Relaxed structures: Fm-3m Mg2Si(111) on I-42d CuAlS2(110)

7 cells of Mg2Si(111) on 3 of CuAlS2(110), with [1-21] along [1-10]; the film is strained by +0.1% and −3.6% in the plane and +1.0% along its normal. The learned potential PET-MAD placed the film on the substrate, for up to three pairs of terminations. DFT then relaxed up to 6 Å on each side of the interface, with the rest of the substrate held and the rest of the film rigid, and the same atoms of each slab alone.

The interface (30 Al, 30 Cu, 98 Mg, 60 S and 49 Si atoms), relaxed in r2SCAN+rVV10:
267
Lattice="4.3384 6.0726 0 -14.9192 6.0726 0 0 0 56" pbc="T T F"
S -7.417 5.329 6.567
S -0.998 5.329 6.567
S -9.498 11.401 6.567
S -3.199 2.352 6.94
S -11.699 8.424 6.94
S -5.279 8.424 6.94
Al -7.75 3.421 7.488
Al -1.33 3.421 7.488
Cu -12.054 6.247 7.478
Cu -5.635 6.247 7.478
Cu 0.784 6.247 7.478
Al -9.831 9.493 7.488
Cu -8.305 5.835 8.588
Cu -1.885 5.835 8.588
Cu -10.386 11.908 8.588
S 0.036 2.184 8.748
S -8.464 8.257 8.748
S -2.045 8.257 8.748
Al -4.29 3.019 8.769
Al 2.129 3.019 8.769
S -10.584 5.283 8.84
S -4.165 5.283 8.84
S 2.254 5.283 8.84
Al -6.371 9.092 8.769
S -3.208 2.269 10.634
Cu -1.04 3.022 10.594
Al -11.686 6.083 10.635
Al -5.267 6.083 10.635
Al 1.153 6.083 10.635
S -11.708 8.342 10.634
S -5.289 8.342 10.634
Cu -9.54 9.095 10.594
Cu -3.121 9.095 10.594
S -7.402 5.323 10.664
S -0.983 5.323 10.664
S -9.483 11.396 10.664
Al 0 0 12.507
S 0.008 2.257 12.532
Cu -4.25 3.036 12.507
Cu 2.169 3.036 12.507
S -10.633 5.333 12.483
S -4.214 5.333 12.483
S 2.205 5.333 12.483
Al -8.5 6.073 12.507
Al -2.081 6.073 12.507
S -8.492 8.33 12.532
S -2.073 8.33 12.532
Cu -6.331 9.109 12.507
S -7.452 5.293 14.348
S -1.033 5.293 14.348
S -9.533 11.366 14.348
S -3.173 2.297 14.397
Al -7.46 3.036 14.373
Al -1.04 3.036 14.373
Cu -11.71 6.073 14.373
Cu -5.29 6.073 14.373
Cu 1.129 6.073 14.373
S -11.673 8.37 14.397
S -5.254 8.37 14.397
Al -9.54 9.109 14.373
Cu 0 0 16.239
S 0.036 2.297 16.214
Al -4.25 3.036 16.239
Al 2.169 3.036 16.239
Cu -8.5 6.073 16.239
Cu -2.081 6.073 16.239
S -8.464 8.37 16.214
S -2.044 8.37 16.214
Al -6.331 9.109 16.239
S -10.661 5.293 16.263
S -4.242 5.293 16.263
S 2.177 5.294 16.263
S -3.202 2.257 18.08
Cu -7.46 3.036 18.105
Cu -1.04 3.036 18.105
S -7.423 5.333 18.129
S -1.004 5.333 18.129
Al -11.71 6.073 18.105
Al -5.29 6.073 18.105
Al 1.129 6.073 18.105
S -11.702 8.33 18.08
S -5.283 8.33 18.08
Cu -9.54 9.109 18.105
S -9.504 11.406 18.129
Al -0.011 0.018 19.947
S -10.608 5.317 19.898
S -4.165 5.274 19.888
S 2.209 5.307 19.942
S -2.008 8.323 19.929
S -0.034 2.284 20.015
Al -8.474 6.058 19.992
Al -2.061 6.077 19.994
S -8.51 8.317 19.959
Cu -6.368 9.107 19.955
Cu -4.162 2.967 20.111
Cu -12.74 9.054 20.052
Cu -5.349 6.109 21.637
Al -7.472 3.071 21.685
S -9.447 11.334 21.73
Al -1.188 3.098 21.811
S -7.457 5.303 21.831
Cu -11.647 6.078 21.756
Cu 1.153 6.176 21.767
S -5.232 8.371 21.787
Al -9.507 9.071 21.827
S -1.011 5.352 21.888
S -11.645 8.348 22.001
S -3.294 2.346 22.177
Cu 4.017 6.144 23.121
S -4.117 5.478 23.44
S 0.026 2.241 23.51
S -8.242 8.268 23.512
S -10.66 5.188 23.579
S -2.236 8.447 23.62
S 2.112 5.231 23.672
Al -6.063 9.031 23.8
Al -12.773 9.063 23.887
Al -4.613 3.427 24.014
Cu -1.898 6.02 24.079
Cu -8.902 6.288 24.416
Mg 0.63 6.702 25.141
Mg -7.755 3.938 25.485
Mg -11.578 6.29 25.598
Mg -0.444 3.007 25.772
Mg -4.058 5.849 25.776
Mg -11.247 11.018 25.77
Mg -7.895 8.357 25.947
Si -5.214 8.186 26.253
Si -1.405 5.42 26.397
Si -12.657 8.777 26.401
Si -5.291 3.665 26.547
Si -9.037 6.173 26.724
Si -1.75 1.042 26.834
Si -8.809 10.625 26.76
Mg -2.37 7.734 27.409
Mg -2.878 3.302 27.495
Mg -6.517 6.007 27.454
Mg 1.102 5.09 27.572
Mg -14.13 6.825 27.581
Mg -10.242 8.534 27.567
Mg -6.235 10.316 27.58
Mg -5.34 3.688 29.325
Mg -1.43 5.436 29.283
Mg -5.047 8.071 29.298
Mg -1.765 1.094 29.434
Mg -8.997 6.262 29.371
Mg -12.678 8.877 29.404
Mg -8.728 10.626 29.396
Si -6.454 5.998 30.238
Si -2.52 7.739 30.202
Si -2.845 3.417 30.3
Si 1.115 5.097 30.278
Si -14.129 6.879 30.326
Si -10.158 8.571 30.301
Si -6.151 10.322 30.311
Mg -0.318 3.09 31.215
Mg -7.952 3.957 31.215
Mg -3.961 5.692 31.215
Mg -11.595 6.56 31.215
Mg 0.03 7.427 31.215
Mg -7.604 8.295 31.215
Mg -11.247 10.897 31.215
Mg -2.848 3.398 33.039
Mg -10.482 4.266 33.039
Mg 1.142 5.133 33.039
Mg -6.491 6.001 33.039
Mg -14.125 6.869 33.039
Mg -2.501 7.736 33.039
Mg -10.134 8.604 33.039
Si -0.311 3.099 33.972
Si -7.944 3.966 33.972
Si -3.954 5.701 33.972
Si -11.587 6.569 33.972
Si 0.037 7.436 33.972
Si -7.596 8.304 33.972
Si -11.239 10.906 33.972
Mg -1.764 1.066 34.903
Mg -5.407 3.668 34.903
Mg -1.417 5.403 34.903
Mg -9.05 6.271 34.903
Mg -5.059 8.006 34.903
Mg -12.693 8.873 34.903
Mg -8.702 10.608 34.903
Mg -0.304 3.109 36.727
Mg -7.937 3.977 36.727
Mg -3.947 5.712 36.727
Mg -11.58 6.579 36.727
Mg 0.044 7.447 36.727
Mg -7.59 8.314 36.727
Mg -11.232 10.917 36.727
Si -1.757 1.075 37.66
Si -5.4 3.677 37.66
Si -1.409 5.412 37.66
Si -9.043 6.28 37.66
Si -5.052 8.015 37.66
Si -12.685 8.882 37.66
Si -8.695 10.617 37.66
Mg -2.863 3.379 38.59
Mg 1.128 5.114 38.59
Mg -6.506 5.981 38.59
Mg -14.139 6.849 38.59
Mg -2.515 7.716 38.59
Mg -10.149 8.584 38.59
Mg -6.158 10.319 38.59
Mg -1.75 1.085 40.414
Mg -5.393 3.688 40.414
Mg -1.402 5.423 40.414
Mg -9.036 6.29 40.414
Mg -5.045 8.025 40.414
Mg -12.678 8.893 40.414
Mg -8.688 10.628 40.414
Si -2.855 3.388 41.347
Si 1.135 5.123 41.347
Si -6.498 5.99 41.347
Si -14.132 6.858 41.347
Si -2.507 7.725 41.347
Si -10.141 8.593 41.347
Si -6.15 10.328 41.347
Mg -0.318 3.09 42.278
Mg -7.952 3.957 42.278
Mg -3.961 5.692 42.278
Mg -11.595 6.56 42.278
Mg 0.03 7.427 42.278
Mg -7.604 8.295 42.278
Mg -11.247 10.897 42.278
Mg -2.848 3.398 44.102
Mg -10.482 4.266 44.102
Mg 1.142 5.133 44.102
Mg -6.491 6.001 44.102
Mg -14.125 6.869 44.102
Mg -2.501 7.736 44.102
Mg -10.134 8.604 44.102
Si -0.312 3.098 45.016
Si -7.945 3.965 45.016
Si -3.955 5.7 45.016
Si -11.588 6.568 45.016
Si 0.036 7.435 45.016
Si -7.598 8.303 45.016
Si -11.24 10.905 45.016
Mg -1.764 1.064 45.962
Mg -5.407 3.666 45.962
Mg -1.417 5.401 45.962
Mg -9.05 6.269 45.962
Mg -5.06 8.004 45.962
Mg -12.693 8.871 45.962
Mg -8.703 10.606 45.962
Mg -0.301 3.109 47.74
Mg -7.934 3.977 47.74
Mg -3.943 5.712 47.74
Mg -11.577 6.579 47.74
Mg 0.047 7.447 47.74
Mg -7.586 8.314 47.74
Mg -11.229 10.917 47.74
Si -1.748 1.084 48.742
Si -5.391 3.686 48.742
Si -1.401 5.421 48.742
Si -9.034 6.289 48.742
Si -5.044 8.024 48.742
Si -12.677 8.891 48.742
Si -8.687 10.626 48.742
Mg -2.855 3.386 49.475
Mg 1.136 5.121 49.475
Mg -6.498 5.989 49.475
Mg -14.131 6.856 49.475
Mg -2.507 7.724 49.475
Mg -10.14 8.591 49.475
Mg -6.15 10.326 49.475

The strained slab of Fm-3m Mg2Si(111) alone (98 Mg and 49 Si atoms), relaxed in r2SCAN+rVV10:
147
Lattice="4.3384 6.0726 0 -14.9192 6.0726 0 0 0 38.4" pbc="T T F"
Mg -0.313 3.1 7.384
Mg -7.947 3.968 7.384
Mg -3.956 5.703 7.384
Mg -11.59 6.571 7.384
Mg 0.034 7.438 7.384
Mg -7.599 8.306 7.384
Mg -11.242 10.908 7.384
Si -1.766 1.067 8.106
Si -5.409 3.669 8.106
Si -1.418 5.404 8.106
Si -9.052 6.272 8.106
Si -5.061 8.007 8.106
Si -12.695 8.875 8.106
Si -8.704 10.61 8.106
Mg -2.866 3.378 9.097
Mg 1.124 5.113 9.097
Mg -6.509 5.98 9.097
Mg -14.143 6.848 9.097
Mg -2.518 7.715 9.097
Mg -10.152 8.583 9.097
Mg -6.161 10.318 9.097
Mg -1.752 1.087 10.894
Mg -5.395 3.69 10.894
Mg -1.404 5.425 10.894
Mg -9.038 6.293 10.894
Mg -5.047 8.028 10.894
Mg -12.681 8.895 10.894
Mg -8.69 10.63 10.894
Si -2.859 3.39 11.835
Si 1.132 5.125 11.835
Si -6.502 5.992 11.835
Si -14.135 6.86 11.835
Si -2.511 7.728 11.835
Si -10.144 8.595 11.835
Si -6.154 10.33 11.835
Mg -0.322 3.09 12.76
Mg -7.956 3.958 12.76
Mg -3.965 5.692 12.76
Mg -11.599 6.56 12.76
Mg 0.026 7.428 12.76
Mg -7.608 8.295 12.76
Mg -11.251 10.898 12.76
Mg -2.852 3.399 14.584
Mg 1.138 5.134 14.584
Mg -6.495 6.001 14.584
Mg -14.129 6.869 14.584
Mg -2.505 7.736 14.584
Mg -10.138 8.604 14.584
Mg -6.147 10.339 14.584
Si -0.315 3.099 15.517
Si -7.948 3.966 15.517
Si -3.958 5.701 15.517
Si -11.591 6.569 15.517
Si 0.033 7.436 15.517
Si -7.6 8.304 15.517
Si -11.243 10.906 15.517
Mg -1.768 1.066 16.448
Mg -5.411 3.668 16.448
Mg -1.421 5.403 16.448
Mg -9.054 6.271 16.448
Mg -5.064 8.006 16.448
Mg -12.697 8.873 16.448
Mg -8.706 10.608 16.448
Mg -0.308 3.11 18.271
Mg -7.941 3.977 18.271
Mg -3.951 5.712 18.271
Mg -11.584 6.58 18.271
Mg 0.04 7.447 18.271
Mg -7.593 8.315 18.271
Mg -11.236 10.917 18.271
Si -1.761 1.075 19.204
Si -5.404 3.677 19.204
Si -1.413 5.412 19.204
Si -9.047 6.28 19.204
Si -5.056 8.015 19.204
Si -12.69 8.882 19.204
Si -8.699 10.617 19.204
Mg -2.867 3.379 20.135
Mg 1.124 5.114 20.135
Mg -6.51 5.982 20.135
Mg -14.143 6.849 20.135
Mg -2.519 7.717 20.135
Mg -10.152 8.584 20.135
Mg -6.162 10.319 20.135
Mg -1.754 1.085 21.959
Mg -5.397 3.688 21.959
Mg -1.406 5.423 21.959
Mg -9.04 6.29 21.959
Mg -5.049 8.025 21.959
Mg -12.682 8.893 21.959
Mg -8.692 10.628 21.959
Si -2.859 3.388 22.892
Si 1.131 5.123 22.892
Si -6.502 5.991 22.892
Si -14.136 6.858 22.892
Si -2.511 7.726 22.892
Si -10.145 8.593 22.892
Si -6.154 10.328 22.892
Mg -0.322 3.09 23.823
Mg -7.956 3.958 23.823
Mg -3.965 5.692 23.823
Mg -11.599 6.56 23.823
Mg 0.026 7.428 23.823
Mg -7.608 8.295 23.823
Mg -11.251 10.898 23.823
Mg -2.852 3.399 25.646
Mg 1.138 5.134 25.646
Mg -6.495 6.001 25.646
Mg -14.129 6.869 25.646
Mg -2.505 7.736 25.646
Mg -10.138 8.604 25.646
Mg -6.147 10.339 25.646
Si -0.316 3.098 26.561
Si -7.949 3.965 26.561
Si -3.959 5.7 26.561
Si -11.592 6.568 26.561
Si 0.032 7.435 26.561
Si -7.602 8.303 26.561
Si -11.244 10.905 26.561
Mg -1.768 1.064 27.507
Mg -5.411 3.667 27.507
Mg -1.421 5.402 27.507
Mg -9.054 6.269 27.507
Mg -5.064 8.004 27.507
Mg -12.697 8.872 27.507
Mg -8.706 10.607 27.507
Mg -0.305 3.109 29.285
Mg -7.938 3.977 29.285
Mg -3.947 5.712 29.285
Mg -11.581 6.579 29.285
Mg 0.043 7.447 29.285
Mg -7.59 8.314 29.285
Mg -11.233 10.917 29.285
Si -1.753 1.084 30.287
Si -5.395 3.686 30.287
Si -1.405 5.421 30.287
Si -9.038 6.289 30.287
Si -5.048 8.024 30.287
Si -12.681 8.891 30.287
Si -8.691 10.627 30.287
Mg -2.859 3.387 31.02
Mg 1.132 5.122 31.02
Mg -6.501 5.989 31.02
Mg -14.135 6.857 31.02
Mg -2.511 7.724 31.02
Mg -10.144 8.592 31.02
Mg -6.154 10.327 31.02
